Relaxed structures: Ca2ScRh7P3

In Ca2ScRh7P3, one Ca atom in 4 was replaced by Ti, Y or La. All runs used one cell of 26 atoms, in which the atoms and the lattice relaxed.

Ca2ScRh7P3 (I-4m2), relaxed in r2SCAN:
{"group": "I-4m2", "cell": {"a": 4.0, "c": 26.214}, "sites": [["Ca", "4e", 0, 0, 0.1632], ["P", "2c", 0, 0.5, 0.25], ["P", "4e", 0, 0, 0.3793], ["Rh", "2b", 0, 0, 0.5], ["Rh", "4e", 0, 0, 0.2887], ["Rh", "4f", 0, 0.5, 0.0752], ["Rh", "4f", 0, 0.5, 0.5749], ["Sc", "2a", 0, 0, 0]]}

Ca2ScRh7P3 (I-4m2), relaxed in PBEsol:
{"group": "I-4m2", "cell": {"a": 3.975, "c": 26.051}, "sites": [["Ca", "4e", 0, 0, 0.163], ["P", "2c", 0, 0.5, 0.25], ["P", "4e", 0, 0, 0.379], ["Rh", "2b", 0, 0, 0.5], ["Rh", "4e", 0, 0, 0.2885], ["Rh", "4f", 0, 0.5, 0.075], ["Rh", "4f", 0, 0.5, 0.5747], ["Sc", "2a", 0, 0, 0]]}

Ca2ScRh7P3 (I-4m2), relaxed in HSE06:
{"group": "I-4m2", "cell": {"a": 3.993, "c": 26.088}, "sites": [["Ca", "4e", 0, 0, 0.1633], ["P", "2c", 0, 0.5, 0.25], ["P", "4e", 0, 0, 0.3802], ["Rh", "2b", 0, 0, 0.5], ["Rh", "4e", 0, 0, 0.2882], ["Rh", "4f", 0, 0.5, 0.0755], ["Rh", "4f", 0, 0.5, 0.5752], ["Sc", "2a", 0, 0, 0]]}

Ti substituting for Ca in Ca2ScRh7P3 (I-4m2), 1 in 4, relaxed in r2SCAN:
26
Lattice="3.9358 4.0213 0 3.9355 -4.0209 0 -1.9679 -2.0106 -12.9925" pbc="T T T"
Sc 1.968 -2.01 -12.977
Sc 1.968 2.011 -12.983
Rh 0 0 -12.95
Rh 3.936 0 -12.948
Rh 1.968 -4.054 -10.966
Rh -0.045 -2.01 -10.962
Rh 3.981 -2.011 -10.962
Rh 1.967 0.033 -10.966
P 0 0 -9.786
P 3.936 0 -9.789
Ca 1.968 -2.01 -8.758
Ti 1.968 2.011 -8.849
Rh 0 0 -7.533
Rh 3.936 0 -7.537
P 3.971 -2.01 -6.599
P 3.9 2.011 -6.599
Rh 1.968 -2.01 -5.576
Rh 1.968 2.011 -5.55
Ca 0 0 -4.252
Ca 3.936 0 -4.266
P 1.968 -2.01 -3.169
P 1.968 2.011 -3.164
Rh 3.935 -1.999 -1.943
Rh 1.978 0 -1.93
Rh 5.894 0 -1.93
Rh 3.937 1.999 -1.943

Ti substituting for Ca in Ca2ScRh7P3 (I-4m2), 1 in 4, relaxed in PBEsol:
26
Lattice="3.9138 3.9922 0 3.9135 -3.992 0 -1.9569 -1.9961 -12.9194" pbc="T T T"
Sc 1.957 -1.996 -12.907
Rh 0 0 -12.878
Rh 3.914 0 -12.878
Sc 1.957 1.996 -12.911
Rh 1.957 -4.025 -10.914
Rh -0.042 -1.996 -10.909
Rh 3.955 -1.996 -10.909
Rh 1.956 0.033 -10.914
P 0 0 -9.725
P 3.914 0 -9.728
Ti 1.957 1.996 -8.82
Ca 1.957 -1.996 -8.712
Rh 0 0 -7.479
Rh 3.914 0 -7.484
P -0.028 -1.996 -6.556
P 3.942 -1.996 -6.556
Rh 1.957 -1.996 -5.537
Rh 1.957 1.996 -5.525
Ca 0 0 -4.218
Ca 3.914 0 -4.233
P 1.957 -1.996 -3.156
P 1.957 1.996 -3.157
Rh 3.914 -1.984 -1.927
Rh 1.966 0.001 -1.915
Rh 5.861 -0.001 -1.915
Rh 3.914 1.984 -1.927

Ti substituting for Ca in Ca2ScRh7P3 (I-4m2), 1 in 4, relaxed in HSE06:
26
Lattice="3.9048 4.028 0 3.9046 -4.0279 0 -1.9524 -2.014 -12.9252" pbc="T T T"
Sc 1.952 -2.014 -12.899
Rh 0 0 -12.878
Rh 3.905 0 -12.875
Sc 1.952 2.014 -12.913
Rh 1.953 -4.057 -10.897
Rh -0.058 -2.013 -10.895
Rh 3.962 -2.014 -10.895
Rh 1.952 0.03 -10.897
P 0 0 -9.743
P 3.905 0 -9.744
Ti 1.952 2.014 -8.754
Ca 1.952 -2.014 -8.725
Rh 0 0 -7.495
Rh 3.905 0 -7.496
P 3.961 -2.014 -6.605
P 3.848 2.014 -6.605
Rh 1.952 -2.014 -5.595
Rh 1.952 2.014 -5.521
Ca 0 0 -4.232
Ca 3.905 0 -4.244
P 1.952 -2.014 -3.146
P 1.952 2.014 -3.118
Rh 3.9 -2.009 -1.933
Rh 1.96 -0.001 -1.921
Rh 5.85 0.001 -1.921
Rh 3.91 2.01 -1.933

Y substituting for Ca in Ca2ScRh7P3 (I-4m2), 1 in 4, relaxed in r2SCAN:
26
Lattice="3.9827 4.0195 0 3.9827 -4.0195 0 -1.9914 -2.0098 -13.0855" pbc="T T T"
Rh 0 0 -13.076
Rh 3.983 0 -13.074
Sc 1.991 2.01 -13.082
Rh 1.991 -4.022 -11.117
Rh -0.004 -2.009 -11.112
Rh 3.986 -2.01 -11.112
Rh 1.991 0.003 -11.117
P 0 0 -9.901
P 3.983 0 -9.901
Ca 1.991 -2.01 -8.816
Y 1.991 2.01 -8.834
Rh 0 0 -7.554
Rh 3.983 0 -7.555
P 3.993 -2.01 -6.567
P 3.973 2.01 -6.567
Rh 1.991 -2.01 -5.548
Rh 1.991 2.01 -5.535
Ca 0 0 -4.275
Ca 3.983 0 -4.278
P 1.991 -2.01 -3.164
P 1.991 2.01 -3.156
Rh 3.981 -2.006 -1.965
Rh 1.994 -0.001 -1.956
Rh 5.972 0.001 -1.956
Rh 3.984 2.006 -1.965
Sc 3.983 0 -0.01

Y substituting for Ca in Ca2ScRh7P3 (I-4m2), 1 in 4, relaxed in PBEsol:
26
Lattice="3.9583 3.9895 0 3.9582 -3.9895 0 -1.9791 -1.9948 -13.0115" pbc="T T T"
Rh 0 0 -13.002
Rh 3.958 0 -13.001
Sc 1.979 1.995 -13.008
Rh 1.979 -3.992 -11.06
Rh -0.003 -1.995 -11.054
Rh 3.961 -1.995 -11.054
Rh 1.979 0.003 -11.06
P 0 0 -9.84
P 3.958 0 -9.84
Ca 1.979 -1.995 -8.772
Y 1.979 1.995 -8.793
Rh 0 0 -7.507
Rh 3.958 0 -7.508
P 3.966 -1.995 -6.527
P 3.951 1.995 -6.527
Rh 1.979 -1.995 -5.517
Rh 1.979 1.995 -5.51
Ca 0 0 -4.243
Ca 3.958 0 -4.247
P 1.979 -1.995 -3.154
P 1.979 1.995 -3.149
Rh 3.957 -1.991 -1.95
Rh 1.982 0 -1.94
Rh 5.935 0 -1.94
Rh 3.959 1.991 -1.95
Sc 3.958 0 -0.01

Y substituting for Ca in Ca2ScRh7P3 (I-4m2), 1 in 4, relaxed in HSE06:
26
Lattice="3.9699 4.0129 0 3.9698 -4.0129 0 -1.9849 -2.0064 -13.0198" pbc="T T T"
Rh 0 0 -13.011
Rh 3.97 0 -13.009
Sc 1.985 2.006 -13.017
Rh 1.985 -4.015 -11.052
Rh 1.985 0.002 -11.052
Rh -0.004 -2.006 -11.049
Rh 3.974 -2.007 -11.049
P 0 0 -9.864
P 3.97 0 -9.864
Ca 1.985 -2.006 -8.77
Y 1.985 2.006 -8.79
Rh 0 0 -7.502
Rh 3.97 0 -7.503
P 3.982 -2.006 -6.541
P 3.957 2.006 -6.541
Rh 1.985 -2.006 -5.539
Rh 1.985 2.006 -5.522
Ca 0 0 -4.254
Ca 3.97 0 -4.262
P 1.985 -2.006 -3.128
P 1.985 2.006 -3.118
Rh 3.968 -1.999 -1.961
Rh 1.991 -0.001 -1.955
Rh 5.949 0.001 -1.955
Rh 3.972 1.999 -1.961
Sc 3.97 0 -0.007

La substituting for Ca in Ca2ScRh7P3 (I-4m2), 1 in 4, relaxed in r2SCAN:
26
Lattice="4.0189 4.0173 0 4.0188 -4.0173 0 -2.0094 -2.0087 -13.1648" pbc="T T T"
Rh 2.009 -4.005 -11.231
Rh 0.014 -2.008 -11.225
Rh 4.005 -2.009 -11.225
Rh 2.009 -0.012 -11.231
P 0 0 -10.011
P 4.019 0 -10.011
Ca 2.009 -2.009 -8.875
La 2.009 2.009 -8.868
Rh 0 0 -7.577
Rh 4.019 0 -7.577
P 4.009 -2.009 -6.542
P 4.029 2.009 -6.542
Rh 2.009 -2.009 -5.533
Rh 2.009 2.009 -5.525
Ca 0 0 -4.28
Ca 4.019 0 -4.283
P 2.009 -2.009 -3.16
P 2.009 2.009 -3.152
Rh 4.017 -2.005 -1.979
Rh 2.012 -0.001 -1.971
Rh 6.026 0.001 -1.971
Rh 4.021 2.005 -1.979
Rh 2.009 -2.009 -0.006
Sc 0 0 -0.014
Sc 4.019 0 -0.036
Rh 2.009 2.009 -0.009

La substituting for Ca in Ca2ScRh7P3 (I-4m2), 1 in 4, relaxed in PBEsol:
26
Lattice="3.9902 3.9885 0 3.9901 -3.9884 0 -1.9951 -1.9942 -13.0811" pbc="T T T"
Rh 1.995 -3.978 -11.161
Rh 0.013 -1.994 -11.154
Rh 3.977 -1.994 -11.154
Rh 1.995 -0.011 -11.161
P 0 0 -9.935
P 3.99 0 -9.934
Ca 1.995 -1.994 -8.824
La 1.995 1.994 -8.82
Rh 0 0 -7.531
Rh 3.99 0 -7.53
P 3.981 -1.994 -6.505
P 3.999 1.994 -6.505
Rh 1.995 -1.994 -5.503
Rh 1.995 1.994 -5.499
Ca 3.99 0 -4.251
Ca 0 0 -4.248
P 1.995 -1.994 -3.149
P 1.995 1.994 -3.144
Rh 3.989 -1.99 -1.962
Rh 1.997 -0.001 -1.952
Rh 5.983 0.001 -1.952
Rh 3.992 1.99 -1.962
Rh 1.995 -1.994 -0.005
Sc 0 0 -0.011
Sc 3.99 0 -0.032
Rh 1.995 1.994 -0.007

La substituting for Ca in Ca2ScRh7P3 (I-4m2), 1 in 4, relaxed in HSE06:
26
Lattice="4.0017 4.0061 0 4.0018 -4.0062 0 -2.0008 -2.003 -13.1194" pbc="T T T"
Rh 2.001 -3.992 -11.186
Rh 0.015 -2.003 -11.181
Rh 3.987 -2.003 -11.181
Rh 2.001 -0.015 -11.186
P 0 0 -9.988
P 4.002 0 -9.987
Ca 2.001 -2.003 -8.845
La 2.001 2.003 -8.849
Rh 0 0 -7.527
Rh 4.002 0 -7.528
P 3.997 -2.003 -6.524
P 4.006 2.003 -6.524
Rh 2.001 -2.003 -5.538
Rh 2.001 2.003 -5.52
Ca 0 0 -4.257
Ca 4.002 0 -4.27
P 2.001 -2.003 -3.133
P 2.001 2.003 -3.118
Rh 3.999 -1.991 -1.978
Rh 2.011 -0.002 -1.972
Rh 5.993 0.002 -1.972
Rh 4.005 1.991 -1.978
Rh 2.001 -2.003 -0.007
Sc 0 0 -0.019
Sc 4.002 0 -0.034
Rh 2.001 2.003 -0.011
